Relaxed point defects in Mg4TeSe3 (P-6m2)

Each is one defect in a periodic cell, named by the atoms that it adds and removes. Nearby atoms may have rearranged, and its site needn't be the most stable one. Unless it was free, the lattice is the bulk crystal's, which may come from another functional.

Se in place of one Mg atom (Mg27Se22Te7, charge -2), relaxed in r2SCAN:
56
Lattice="-7.8736 -6.8188 0 -9.8421 3.4094 0 0 0 -13.1026" pbc="T T T"
Te -7.859 -4.614 -13.078
Te -11.811 -4.526 -13.073
Te -5.869 -1.14 -13.049
Mg -11.885 0.004 -11.5
Mg -7.86 0.065 -11.515
Mg -13.9 -3.412 -11.383
Mg -9.805 -3.408 -11.371
Mg -3.788 0.011 -11.379
Mg -5.955 -3.452 -11.341
Se -9.913 1.547 -10.953
Se -11.797 -2.18 -9.781
Se -7.894 -2.207 -9.76
Se -3.902 -2.217 -9.76
Se -5.949 1.183 -9.777
Se -9.946 -5.571 -9.688
Se -15.654 -2.195 -9.683
Se -9.812 1.152 -8.665
Mg -7.893 -6.509 -8.384
Mg -5.865 -3.39 -8.171
Mg -9.897 -3.331 -8.157
Mg -13.8 -3.377 -8.149
Mg -12.002 -0.054 -8.11
Mg -7.635 -0.059 -8.124
Mg -3.893 0.086 -8.147
Se -11.831 -4.486 -6.569
Se -7.859 -4.501 -6.598
Se -5.866 -1.144 -6.581
Se -13.78 -1.1 -6.521
Se -9.851 -1.212 -6.415
Se -2.078 -1.048 -6.42
Se -7.736 2.332 -6.399
Mg -17.693 -3.4 -5.025
Mg -13.744 -3.39 -4.953
Mg -9.854 -3.409 -4.953
Mg -5.916 -3.412 -4.951
Mg -7.888 0.022 -4.975
Mg -3.934 0.022 -4.955
Mg -11.825 0.052 -4.958
Se -9.833 -5.614 -3.412
Se -11.839 -2.276 -3.379
Se -7.843 -2.258 -3.405
Se -4.013 -2.301 -3.404
Se -15.763 -2.227 -3.408
Se -9.847 1.142 -3.433
Se -5.846 1.091 -3.421
Mg -7.858 -6.789 -1.776
Mg -9.76 -3.476 -1.761
Mg -13.703 -3.402 -1.845
Mg -5.991 -3.41 -1.753
Mg -11.856 0.02 -1.829
Mg -7.833 -0.01 -1.816
Mg -4 0.014 -1.832
Te -2.04 -1.079 -0.279
Te -7.773 2.314 -0.283
Te -9.846 -1.181 -0.178
Te -13.818 -1.143 -0.026

Se in place of one Mg atom (Mg27Se22Te7, charge -4), loosely relaxed in r2SCAN:
56
Lattice="-7.8736 -6.8188 0 -9.8421 3.4094 0 0 0 -13.1026" pbc="T T T"
Te -7.852 -4.678 -13.068
Te -11.847 -4.562 -13.101
Te -5.819 -1.221 -13.061
Mg -9.864 -3.417 -11.351
Mg -11.956 -0.167 -11.435
Mg -7.751 -0.174 -11.45
Mg -5.911 -3.484 -11.342
Mg -13.789 -3.448 -11.301
Mg -3.887 0.005 -11.324
Se -9.851 0.63 -10.438
Mg -9.846 3.27 -10.444
Se -10.025 -5.57 -9.803
Se -7.833 -2.352 -9.786
Se -11.826 -2.3 -9.759
Se -15.561 -2.163 -9.802
Se -3.862 -2.208 -9.717
Se -5.995 1.146 -9.696
Mg -9.808 -3.362 -8.171
Mg -8.158 0.539 -8.189
Mg -11.497 0.607 -8.216
Mg -5.92 -3.377 -8.145
Mg -13.779 -3.336 -8.085
Mg -3.926 0.079 -8.067
Se -9.798 2.497 -8.06
Se -5.98 -1.088 -6.583
Se -9.873 -1.002 -6.603
Se -11.737 -4.434 -6.546
Se -7.867 -4.343 -6.506
Se -13.796 -1.044 -6.549
Se -2.406 -1.053 -6.164
Se -7.386 2.284 -6.137
Mg -9.807 3.375 -5.733
Mg -9.792 -3.374 -4.968
Mg -5.904 -3.356 -4.97
Mg -7.858 -0.01 -4.979
Mg -11.902 0.06 -4.977
Mg -13.627 -3.16 -4.908
Mg -4.189 0.087 -4.879
Se -11.782 -2.244 -3.395
Se -7.844 -2.241 -3.38
Se -9.853 1.127 -3.421
Se -9.869 -5.631 -3.336
Se -15.731 -2.237 -3.324
Se -4.031 -2.32 -3.244
Se -5.86 1.063 -3.187
Mg -9.837 3.391 -1.908
Mg -9.784 -3.558 -1.78
Mg -13.831 -3.474 -1.769
Mg -5.968 -3.485 -1.77
Mg -11.803 0.035 -1.798
Mg -7.882 -0.004 -1.771
Mg -3.859 -0.026 -1.743
Te -9.847 -1.295 -0.238
Te -13.789 -1.2 -0.065
Te -1.916 -1.137 -0.044
Te -7.903 2.265 -0.042

Se in place of one Mg atom (Mg27Se22Te7, charge +1, atomic moments summing to 0.6 μB), loosely relaxed in r2SCAN:
56
Lattice="-7.8736 -6.8188 0 -9.8421 3.4094 0 0 0 -13.1026" pbc="T T T"
Te -9.816 -1.121 -13.054
Te -2.044 -1.158 -12.992
Te -7.802 2.243 -13.006
Se -9.843 3.239 -11.752
Mg -9.844 -3.456 -11.282
Mg -5.897 -3.432 -11.284
Mg -13.743 -3.345 -11.222
Mg -11.785 -0.067 -11.182
Mg -7.876 -0.08 -11.184
Mg -3.992 0.064 -11.205
Se -9.907 -5.67 -9.708
Se -15.678 -2.269 -9.707
Se -11.805 -2.318 -9.695
Se -7.851 -2.343 -9.724
Se -3.94 -2.288 -9.71
Se -5.936 1.109 -9.691
Se -9.84 0.928 -9.568
Mg -9.836 3.338 -8.351
Mg -13.789 -3.426 -8.109
Mg -9.838 -3.446 -8.116
Mg -5.865 -3.445 -8.136
Mg -11.813 -0.052 -8.074
Mg -7.883 -0.082 -8.073
Mg -3.944 -0.008 -8.114
Se -7.86 -4.556 -6.573
Se -1.96 -1.141 -6.556
Se -11.82 -4.554 -6.52
Se -9.842 -1.174 -6.478
Se -13.766 -1.134 -6.508
Se -5.891 -1.141 -6.522
Se -7.875 2.262 -6.55
Mg -7.871 -6.812 -5.096
Mg -13.799 -3.424 -4.997
Mg -9.812 -3.412 -4.995
Mg -5.917 -3.395 -4.997
Mg -11.806 0.044 -4.963
Mg -7.873 0.014 -4.965
Mg -3.919 -0.007 -4.997
Se -9.873 -5.654 -3.393
Se -7.865 -2.251 -3.389
Se -15.734 -2.24 -3.393
Se -11.8 -2.243 -3.394
Se -3.894 -2.22 -3.33
Se -9.844 1.182 -3.314
Se -5.965 1.196 -3.33
Mg -7.877 -6.685 -1.967
Mg -13.726 -3.26 -1.86
Mg -3.998 0.132 -1.869
Mg -9.909 -3.35 -1.836
Mg -5.853 -3.342 -1.843
Mg -7.9 -0.069 -1.822
Mg -11.748 -0.047 -1.82
Te -7.886 -4.396 -0.141
Te -11.882 -4.515 -0.013
Te -13.753 -1.062 -0.017
Te -5.847 -1.094 -0.01

Se in place of one Mg atom (Mg27Se22Te7, charge -3, atomic moments summing to 0.6 μB), loosely relaxed in r2SCAN:
56
Lattice="-7.8736 -6.8188 0 -9.8421 3.4094 0 0 0 -13.1026" pbc="T T T"
Te -11.82 -4.513 -13.065
Te -7.86 -4.631 -12.997
Te -5.866 -1.146 -13.047
Mg -7.79 0.018 -11.462
Mg -13.858 -3.416 -11.383
Mg -9.836 -3.335 -11.358
Mg -11.934 -0.005 -11.445
Mg -3.832 0.016 -11.377
Mg -5.923 -3.405 -11.33
Se -9.873 1.363 -11.059
Se -5.939 1.189 -9.751
Mg -7.883 -6.753 -9.668
Se -10.05 -5.502 -9.708
Se -11.786 -2.172 -9.739
Se -7.884 -2.202 -9.732
Se -3.916 -2.2 -9.738
Se -15.53 -2.134 -9.708
Se -9.829 1.351 -8.301
Mg -13.768 -3.402 -8.088
Mg -5.914 -3.381 -8.113
Mg -9.833 -3.321 -8.084
Mg -11.948 0.001 -8.086
Mg -7.718 0.007 -8.098
Mg -3.898 0.052 -8.079
Se -7.843 -4.496 -6.579
Se -5.912 -1.135 -6.572
Se -11.793 -4.498 -6.549
Se -13.781 -1.094 -6.528
Se -9.863 -1.249 -6.353
Se -2.219 -1.065 -6.306
Se -7.589 2.312 -6.297
Mg -9.81 3.373 -5.303
Mg -7.89 0.011 -4.959
Mg -13.666 -3.351 -4.915
Mg -9.767 -3.444 -4.938
Mg -5.965 -3.425 -4.944
Mg -11.869 0.049 -4.938
Mg -4.017 0.027 -4.901
Se -9.832 -5.611 -3.384
Se -11.823 -2.269 -3.353
Se -4.063 -2.324 -3.351
Se -15.769 -2.229 -3.397
Se -5.852 1.09 -3.355
Se -9.855 1.151 -3.448
Se -7.839 -2.25 -3.341
Mg -7.863 -6.794 -1.845
Mg -13.712 -3.384 -1.841
Mg -11.858 0.043 -1.819
Mg -7.86 0.012 -1.801
Mg -3.993 0.024 -1.825
Mg -9.754 -3.501 -1.744
Mg -6 -3.452 -1.746
Te -2.046 -1.052 -0.272
Te -7.777 2.334 -0.275
Te -9.848 -1.193 -0.195
Te -13.809 -1.129 -0.022

Te in place of one Mg atom (Mg27Se21Te8, charge +2), loosely relaxed in r2SCAN:
56
Lattice="-7.8736 -6.8188 0 -9.8421 3.4094 0 0 0 -13.1026" pbc="T T T"
Te -7.878 -4.423 -13.072
Te -9.817 -1.153 -13.087
Te -2.063 -1.18 -13.08
Te -7.79 2.233 -13.093
Te -9.843 3.403 -11.543
Mg -13.72 -3.372 -11.265
Mg -9.902 -3.373 -11.253
Mg -5.841 -3.359 -11.263
Mg -11.815 -0.075 -11.253
Mg -7.848 -0.08 -11.258
Mg -4.011 0.033 -11.255
Se -9.909 -5.645 -9.697
Se -11.819 -2.277 -9.691
Se -7.858 -2.288 -9.715
Se -3.936 -2.262 -9.712
Se -15.669 -2.246 -9.7
Se -9.84 1.043 -9.694
Se -5.924 1.122 -9.717
Mg -9.834 3.398 -8.153
Mg -13.757 -3.444 -8.098
Mg -9.822 -3.374 -8.094
Mg -5.893 -3.381 -8.101
Mg -11.847 -0.01 -8.094
Mg -7.844 -0.035 -8.097
Mg -3.973 -0.015 -8.097
Se -7.866 -4.545 -6.56
Se -1.961 -1.133 -6.56
Se -7.872 2.27 -6.557
Se -11.799 -4.557 -6.541
Se -13.785 -1.136 -6.534
Se -9.841 -1.13 -6.537
Se -5.901 -1.134 -6.51
Mg -17.712 -3.409 -5.03
Mg -13.796 -3.424 -4.991
Mg -9.816 -3.415 -4.987
Mg -5.903 -3.416 -4.978
Mg -11.814 0.027 -4.985
Mg -7.881 0.002 -4.974
Mg -3.925 0 -4.98
Se -9.851 -5.68 -3.357
Se -15.747 -2.268 -3.36
Se -11.806 -2.275 -3.419
Se -7.871 -2.316 -3.352
Se -3.891 -2.25 -3.355
Se -9.845 1.13 -3.356
Se -5.952 1.171 -3.353
Mg -7.872 -6.805 -1.951
Mg -5.808 -3.388 -1.858
Mg -13.713 -3.32 -1.855
Mg -7.906 -0.092 -1.852
Mg -4.008 0.091 -1.866
Mg -9.937 -3.395 -1.844
Mg -11.76 -0.09 -1.849
Te -11.835 -4.539 -0.002
Te -13.758 -1.102 -0.02
Te -5.889 -1.132 -0.046

Te in place of one Mg atom (Mg27Se21Te8, charge +1, atomic moments summing to 0.6 μB), loosely relaxed in r2SCAN:
56
Lattice="-7.8736 -6.8188 0 -9.8421 3.4094 0 0 0 -13.1026" pbc="T T T"
Te -9.838 -1.083 -13.06
Te -2.04 -1.147 -13.07
Te -7.822 2.27 -13.079
Te -9.831 3.375 -11.51
Mg -13.723 -3.383 -11.281
Mg -9.836 -3.406 -11.331
Mg -5.899 -3.388 -11.34
Mg -4.01 0.04 -11.272
Mg -11.803 -0.055 -11.225
Mg -7.874 -0.055 -11.233
Se -9.911 -5.664 -9.704
Se -15.657 -2.263 -9.698
Se -11.816 -2.32 -9.707
Se -7.851 -2.338 -9.74
Se -3.94 -2.286 -9.72
Se -5.929 1.104 -9.71
Se -9.839 0.883 -9.529
Mg -9.828 3.307 -8.189
Mg -13.756 -3.465 -8.107
Mg -9.832 -3.399 -8.115
Mg -5.882 -3.412 -8.132
Mg -11.834 -0.076 -8.074
Mg -7.857 -0.093 -8.07
Mg -3.969 -0.045 -8.109
Se -7.862 -4.566 -6.582
Se -11.81 -4.572 -6.545
Se -9.838 -1.184 -6.485
Se -5.893 -1.153 -6.523
Se -13.781 -1.144 -6.534
Se -1.969 -1.148 -6.545
Se -7.864 2.252 -6.536
Mg -7.87 -6.813 -5.021
Mg -13.798 -3.421 -4.981
Mg -9.815 -3.423 -4.988
Mg -5.913 -3.416 -4.988
Mg -11.804 0.027 -4.958
Mg -7.882 0.008 -4.952
Mg -3.925 0.007 -4.976
Se -9.868 -5.659 -3.394
Se -11.814 -2.253 -3.385
Se -15.733 -2.246 -3.393
Se -7.868 -2.24 -3.41
Se -3.899 -2.23 -3.351
Se -9.85 1.164 -3.326
Se -5.942 1.189 -3.346
Mg -7.876 -6.715 -1.905
Mg -5.835 -3.333 -1.853
Mg -13.74 -3.299 -1.83
Mg -9.905 -3.332 -1.844
Mg -7.9 -0.059 -1.816
Mg -11.774 -0.04 -1.812
Mg -3.988 0.119 -1.841
Te -7.872 -4.356 -0.219
Te -11.82 -4.505 -0.011
Te -13.765 -1.097 -0.012
Te -5.884 -1.09 -0.026

Mg in place of one Se atom (Mg29Se20Te7, charge +2), relaxed in r2SCAN:
56
Lattice="-7.8736 -6.8188 0 -9.8421 3.4094 0 0 0 -13.1026" pbc="T T T"
Te -7.799 -4.578 -12.878
Te -13.832 -1.179 -12.872
Te -7.866 2.339 -12.846
Mg -13.328 -3.671 -11.387
Mg -5.913 -2.92 -11.379
Mg -0.426 -0.264 -11.388
Mg -3.925 -0.017 -11.354
Mg -9.806 -3.391 -11.304
Mg -11.798 -0.045 -11.299
Mg -7.916 0.005 -11.293
Mg -15.732 -2.278 -10.6
Se -9.838 -5.72 -9.722
Se -11.777 -2.301 -9.702
Se -3.931 -2.267 -9.723
Se -7.882 -2.24 -9.701
Se -9.896 1.122 -9.696
Se -5.863 1.118 -9.726
Mg -13.677 -3.48 -8.076
Mg -9.832 -3.413 -8.084
Mg -5.894 -3.311 -8.077
Mg -0.101 -0.062 -8.073
Mg -11.813 -0.011 -8.078
Mg -7.871 0 -8.082
Mg -3.93 -0.016 -8.113
Se -7.833 -4.561 -6.598
Se -13.797 -1.164 -6.592
Se -7.87 2.303 -6.601
Se -11.777 -4.56 -6.519
Se -1.986 -1.161 -6.51
Se -9.835 -1.138 -6.528
Se -5.907 -1.116 -6.52
Mg -3.934 -0.01 -4.978
Mg -13.787 -3.413 -4.934
Mg -9.814 -3.42 -4.948
Mg -5.904 -3.434 -4.937
Mg -11.822 -0.038 -4.945
Mg -7.889 0.015 -4.949
Mg -9.832 3.407 -4.934
Se -9.802 -5.682 -3.371
Se -7.867 -2.304 -3.352
Se -3.952 -2.33 -3.366
Se -9.833 1.138 -3.353
Se -5.944 1.151 -3.362
Se -15.748 -2.291 -3.293
Se -11.832 -2.287 -3.349
Mg -3.939 -0.013 -1.918
Mg -17.707 -3.408 -1.754
Mg -9.749 -3.382 -1.811
Mg -5.898 -3.425 -1.754
Mg -11.826 -0.108 -1.805
Mg -7.95 0.035 -1.815
Mg -13.785 -3.422 -1.75
Te -11.663 -4.606 -0.144
Te -2.074 -1.228 -0.147
Te -5.922 -1.001 -0.131
Te -9.841 -1.138 0.001

Mg in place of one Se atom (Mg29Se20Te7, charge -2, atomic moments summing to 0.6 μB), loosely relaxed in r2SCAN:
56
Lattice="-7.8736 -6.8188 0 -9.8421 3.4094 0 0 0 -13.1026" pbc="T T T"
Te -11.789 -4.561 -13.098
Te -5.89 -1.104 -13.096
Mg -13.747 -3.535 -11.292
Mg -9.807 -3.372 -11.308
Mg -11.823 -0.047 -11.311
Mg -7.911 0.036 -11.309
Mg -3.886 0.01 -11.3
Mg -9.896 3.335 -11.309
Mg -5.901 -3.247 -11.233
Mg -15.741 -2.199 -9.803
Se -9.878 -5.6 -9.731
Se -11.774 -2.276 -9.727
Se -3.777 -2.151 -9.723
Se -7.974 -2.111 -9.715
Se -5.876 1.003 -9.734
Se -9.907 1.072 -9.733
Mg -5.899 -3.271 -8.265
Mg -13.786 -3.525 -8.211
Mg -3.881 0.02 -8.165
Mg -9.866 3.364 -8.196
Mg -9.825 -3.366 -8.149
Mg -11.818 -0.04 -8.148
Mg -7.915 0.04 -8.143
Se -11.809 -4.552 -6.557
Se -5.887 -1.13 -6.559
Se -7.903 -4.516 -6.505
Se -13.739 -1.127 -6.509
Se -9.848 -1.132 -6.516
Se -1.953 -1.121 -6.541
Se -7.87 2.205 -6.468
Mg -13.762 -3.409 -4.985
Mg -9.826 -3.422 -4.964
Mg -5.893 -3.414 -5.01
Mg -11.82 -0.013 -4.961
Mg -7.874 -0.012 -4.954
Mg -3.939 -0.005 -4.977
Mg -0.009 0 -4.979
Se -9.861 -5.697 -3.37
Se -15.747 -2.28 -3.38
Se -11.791 -2.306 -3.371
Se -7.863 -2.268 -3.373
Se -3.945 -2.27 -3.374
Se -9.876 1.119 -3.371
Se -5.878 1.123 -3.373
Mg -13.761 -3.409 -1.762
Mg -9.804 -3.421 -1.767
Mg -5.896 -3.408 -1.752
Mg -11.83 -0.039 -1.772
Mg -7.881 -0.008 -1.795
Mg -3.937 -0.005 -1.777
Mg -0.008 0.003 -1.768
Te -7.865 2.226 -0.076
Te -7.866 -4.544 -0.02
Te -13.78 -1.133 -0.017
Te -9.831 -1.128 -0.018
Te -1.973 -1.146 -0.013

Mg in place of one Se atom (Mg29Se20Te7, charge -4), loosely relaxed in r2SCAN:
56
Lattice="-7.8736 -6.8188 0 -9.8421 3.4094 0 0 0 -13.1026" pbc="T T T"
Te -11.823 -4.566 -13.057
Te -5.89 -1.136 -13.064
Te -1.963 -1.143 -13.079
Mg -7.909 -6.802 -11.265
Mg -13.798 -3.45 -11.275
Mg -9.787 -3.392 -11.284
Mg -5.884 -3.414 -11.263
Mg -11.811 -0.076 -11.294
Mg -7.919 0.023 -11.275
Mg -3.935 -0.013 -11.27
Mg -15.754 -2.294 -9.815
Se -10.003 -5.604 -9.726
Se -11.691 -2.297 -9.701
Se -7.927 -2.176 -9.706
Se -3.774 -2.204 -9.728
Se -5.92 0.946 -9.699
Se -9.921 1.025 -9.725
Mg -7.88 -6.775 -8.277
Mg -13.815 -3.456 -8.286
Mg -5.885 -3.446 -8.279
Mg -11.796 -0.063 -8.16
Mg -3.933 -0.021 -8.176
Mg -9.804 -3.383 -8.148
Mg -7.931 0.018 -8.149
Se -11.821 -4.561 -6.559
Se -5.88 -1.165 -6.559
Se -1.947 -1.116 -6.566
Se -9.838 -1.14 -6.495
Se -7.95 -4.484 -6.42
Se -13.686 -1.11 -6.442
Se -7.861 2.164 -6.411
Mg -13.755 -3.43 -5.009
Mg -5.882 -3.398 -5.012
Mg -11.799 0.021 -4.963
Mg -7.842 -0.03 -4.951
Mg -3.931 -0.009 -4.987
Mg -9.846 3.401 -5.015
Mg -9.863 -3.422 -4.95
Se -9.868 -5.716 -3.378
Se -15.742 -2.276 -3.402
Se -11.778 -2.312 -3.375
Se -7.848 -2.244 -3.373
Se -3.941 -2.242 -3.375
Se -9.883 1.123 -3.376
Se -5.847 1.121 -3.366
Mg -13.771 -3.428 -1.755
Mg -9.857 -3.414 -1.773
Mg -5.897 -3.399 -1.764
Mg -11.788 0.001 -1.782
Mg -7.861 -0.034 -1.793
Mg -9.846 3.397 -1.764
Mg -3.931 -0.008 -1.746
Te -7.911 -4.522 -0.109
Te -13.733 -1.1 -0.117
Te -7.87 2.178 -0.121
Te -9.813 -1.138 -0.012

Mg in place of one Se atom (Mg29Se20Te7, charge +1, atomic moments summing to 0.3 μB), loosely relaxed in r2SCAN:
56
Lattice="-7.8736 -6.8188 0 -9.8421 3.4094 0 0 0 -13.1026" pbc="T T T"
Te -7.823 -4.568 -12.963
Te -7.889 2.287 -13.009
Te -13.846 -1.2 -12.861
Mg -13.478 -3.704 -11.358
Mg -0.27 -0.186 -11.424
Mg -3.894 -0.037 -11.358
Mg -9.805 -3.387 -11.316
Mg -5.966 -2.975 -11.306
Mg -11.807 -0.044 -11.301
Mg -7.911 0.032 -11.317
Mg -15.568 -2.145 -10.225
Se -9.791 -5.694 -9.738
Se -11.768 -2.306 -9.713
Se -3.881 -2.222 -9.712
Se -7.936 -2.142 -9.705
Se -5.823 1.031 -9.733
Se -9.878 1.16 -9.725
Mg -13.69 -3.535 -8.139
Mg -9.829 -3.397 -8.112
Mg -5.938 -3.27 -8.141
Mg -0.094 -0.061 -8.087
Mg -11.817 -0.022 -8.106
Mg -7.88 0.024 -8.104
Mg -3.889 -0.022 -8.125
Se -7.848 -4.557 -6.593
Se -13.807 -1.163 -6.606
Se -7.871 2.287 -6.592
Se -11.779 -4.56 -6.539
Se -1.977 -1.155 -6.511
Se -9.848 -1.136 -6.531
Se -5.909 -1.124 -6.524
Mg -13.787 -3.404 -4.954
Mg -9.817 -3.422 -4.951
Mg -5.91 -3.438 -4.956
Mg -3.95 -0.008 -4.973
Mg -11.831 -0.046 -4.947
Mg -7.897 -0.002 -4.947
Mg -9.835 3.396 -4.937
Se -9.82 -5.695 -3.38
Se -7.877 -2.305 -3.357
Se -3.96 -2.339 -3.363
Se -9.85 1.123 -3.365
Se -5.933 1.14 -3.379
Se -15.749 -2.292 -3.319
Se -11.841 -2.296 -3.343
Mg -3.948 -0.016 -1.872
Mg -9.745 -3.42 -1.783
Mg -11.852 -0.112 -1.779
Mg -7.942 0.044 -1.795
Mg -9.842 3.405 -1.77
Mg -13.79 -3.42 -1.741
Mg -5.897 -3.443 -1.733
Te -11.712 -4.578 -0.091
Te -2.016 -1.224 -0.112
Te -5.931 -1.07 -0.095
Te -9.856 -1.139 -0.007

Mg in place of one Se atom (Mg29Se20Te7, charge -1, atomic moments summing to 0.9 μB), loosely relaxed in r2SCAN:
56
Lattice="-7.8736 -6.8188 0 -9.8421 3.4094 0 0 0 -13.1026" pbc="T T T"
Mg -13.662 -3.499 -11.333
Mg -9.797 -3.397 -11.317
Mg -5.892 -3.267 -11.332
Mg -0.128 -0.061 -11.334
Mg -11.818 -0.041 -11.321
Mg -7.905 0.033 -11.316
Mg -3.926 -0.006 -11.321
Mg -15.75 -2.282 -9.827
Se -9.916 -5.655 -9.736
Se -11.733 -2.291 -9.732
Se -7.899 -2.194 -9.727
Se -3.864 -2.229 -9.733
Se -5.89 1.049 -9.734
Se -9.908 1.082 -9.731
Mg -13.705 -3.472 -8.166
Mg -5.895 -3.32 -8.163
Mg -3.928 -0.005 -8.155
Mg -0.09 -0.033 -8.162
Mg -9.81 -3.394 -8.141
Mg -11.813 -0.039 -8.143
Mg -7.9 0.028 -8.141
Se -11.807 -4.543 -6.55
Se -7.892 -4.513 -6.514
Se -13.737 -1.117 -6.515
Se -9.836 -1.128 -6.533
Se -5.894 -1.135 -6.549
Se -1.966 -1.135 -6.545
Se -7.871 2.239 -6.508
Mg -7.867 -6.811 -4.969
Mg -13.78 -3.401 -4.966
Mg -9.82 -3.409 -4.956
Mg -5.9 -3.417 -4.966
Mg -11.814 -0.015 -4.956
Mg -7.878 0.016 -4.955
Mg -3.933 0.004 -4.971
Se -9.84 -5.696 -3.368
Se -15.748 -2.276 -3.361
Se -11.798 -2.294 -3.363
Se -7.863 -2.252 -3.364
Se -3.95 -2.268 -3.376
Se -9.867 1.137 -3.369
Se -5.892 1.145 -3.371
Mg -7.866 -6.809 -1.761
Mg -13.779 -3.412 -1.757
Mg -9.792 -3.406 -1.779
Mg -5.895 -3.408 -1.759
Mg -11.825 -0.037 -1.78
Mg -7.896 0.038 -1.783
Mg -3.935 0.002 -1.797
Te -11.772 -4.545 -0.019
Te -7.871 -4.532 -0.015
Te -13.757 -1.142 -0.015
Te -9.839 -1.131 -0.008
Te -5.907 -1.102 -0.019
Te -1.968 -1.146 -0.03
Te -7.874 2.269 -0.017

Mg in place of one Se atom (Mg29Se20Te7, charge -3, atomic moments summing to 0.3 μB), loosely relaxed in r2SCAN:
56
Lattice="-7.8736 -6.8188 0 -9.8421 3.4094 0 0 0 -13.1026" pbc="T T T"
Te -11.813 -4.557 -13.062
Te -5.888 -1.122 -13.07
Te -1.952 -1.134 -13.08
Mg -17.634 -3.413 -11.355
Mg -13.853 -3.528 -11.313
Mg -9.818 -3.375 -11.298
Mg -5.946 -3.329 -11.261
Mg -11.82 -0.043 -11.302
Mg -7.917 0.036 -11.294
Mg -3.884 0.013 -11.277
Mg -15.736 -2.198 -9.785
Se -9.876 -5.586 -9.722
Se -11.791 -2.261 -9.735
Se -3.781 -2.159 -9.727
Se -7.973 -2.13 -9.707
Se -5.897 1.013 -9.723
Se -9.892 1.089 -9.719
Mg -5.88 -3.329 -8.256
Mg -13.864 -3.467 -8.196
Mg -9.847 -3.364 -8.156
Mg -11.812 -0.04 -8.15
Mg -3.875 0.024 -8.175
Mg -9.806 3.389 -8.205
Mg -7.92 0.035 -8.145
Se -11.817 -4.55 -6.562
Se -5.876 -1.142 -6.568
Se -1.944 -1.114 -6.554
Se -7.922 -4.509 -6.467
Se -9.847 -1.138 -6.51
Se -13.692 -1.102 -6.438
Se -7.869 2.165 -6.408
Mg -13.753 -3.417 -4.982
Mg -9.848 -3.428 -4.969
Mg -5.881 -3.411 -5.012
Mg -11.801 0.014 -4.95
Mg -7.855 -0.04 -4.952
Mg -3.937 -0.009 -4.98
Mg -0.012 -0.003 -4.986
Se -9.87 -5.708 -3.378
Se -15.742 -2.278 -3.393
Se -11.784 -2.311 -3.365
Se -7.856 -2.259 -3.39
Se -3.947 -2.255 -3.359
Se -9.89 1.117 -3.369
Se -5.851 1.119 -3.374
Mg -13.756 -3.411 -1.765
Mg -9.855 -3.41 -1.784
Mg -5.896 -3.401 -1.758
Mg -7.865 -0.062 -1.814
Mg -11.815 -0.009 -1.761
Mg -3.931 -0.004 -1.754
Mg -0.01 0.002 -1.778
Te -7.857 2.164 -0.165
Te -7.916 -4.507 -0.11
Te -13.774 -1.118 -0.055
Te -9.823 -1.133 -0.014

Mg in place of one Te atom (Mg29Se21Te6, charge +2), loosely relaxed in r2SCAN:
56
Lattice="-7.8736 -6.8188 0 -9.8421 3.4094 0 0 0 -13.1026" pbc="T T T"
Mg -7.881 -3.852 -13.1
Te -5.964 -1.266 -13.1
Mg -17.704 -3.412 -11.279
Mg -13.781 -3.425 -11.309
Mg -11.795 0.027 -11.3
Mg -7.885 0.017 -11.315
Mg -3.931 -0.037 -11.291
Mg -10.093 -3.388 -11.125
Mg -5.671 -3.373 -11.125
Se -9.83 -5.674 -9.75
Se -15.773 -2.263 -9.757
Se -7.878 -2.334 -9.816
Se -5.901 1.118 -9.755
Se -11.886 -2.243 -9.689
Se -3.882 -2.24 -9.666
Se -9.832 1.117 -9.749
Mg -13.807 -3.412 -8.123
Mg -9.821 -3.415 -8.095
Mg -5.915 -3.419 -8.088
Mg -11.784 0.023 -8.107
Mg -7.856 0.003 -8.139
Mg -3.943 0.038 -8.118
Mg -9.841 3.402 -8.126
Se -11.807 -4.541 -6.553
Se -7.872 -4.548 -6.552
Se -13.788 -1.128 -6.551
Se -9.811 -1.137 -6.556
Se -7.867 2.283 -6.552
Se -5.921 -1.134 -6.547
Se -1.947 -1.11 -6.55
Mg -13.806 -3.415 -4.982
Mg -9.823 -3.416 -5.008
Mg -5.914 -3.421 -5.013
Mg -11.787 0.021 -4.998
Mg -7.858 0.001 -4.963
Mg -3.943 0.036 -4.984
Mg -9.84 3.404 -4.978
Se -9.835 -5.675 -3.356
Se -11.884 -2.246 -3.416
Se -3.883 -2.243 -3.436
Se -9.833 1.114 -3.356
Se -15.773 -2.265 -3.345
Se -7.881 -2.337 -3.284
Se -5.904 1.116 -3.346
Mg -10.089 -3.391 -1.98
Mg -5.673 -3.373 -1.976
Mg -13.783 -3.428 -1.795
Mg -11.795 0.023 -1.805
Mg -7.886 0.016 -1.787
Mg -3.935 -0.041 -1.812
Mg -9.831 3.403 -1.829
Te -11.76 -4.592 -0.003
Te -9.833 -1.274 0.001
Te -13.822 -1.13 -0.003
Te -1.914 -1.096 -0.004
Te -7.874 2.325 0
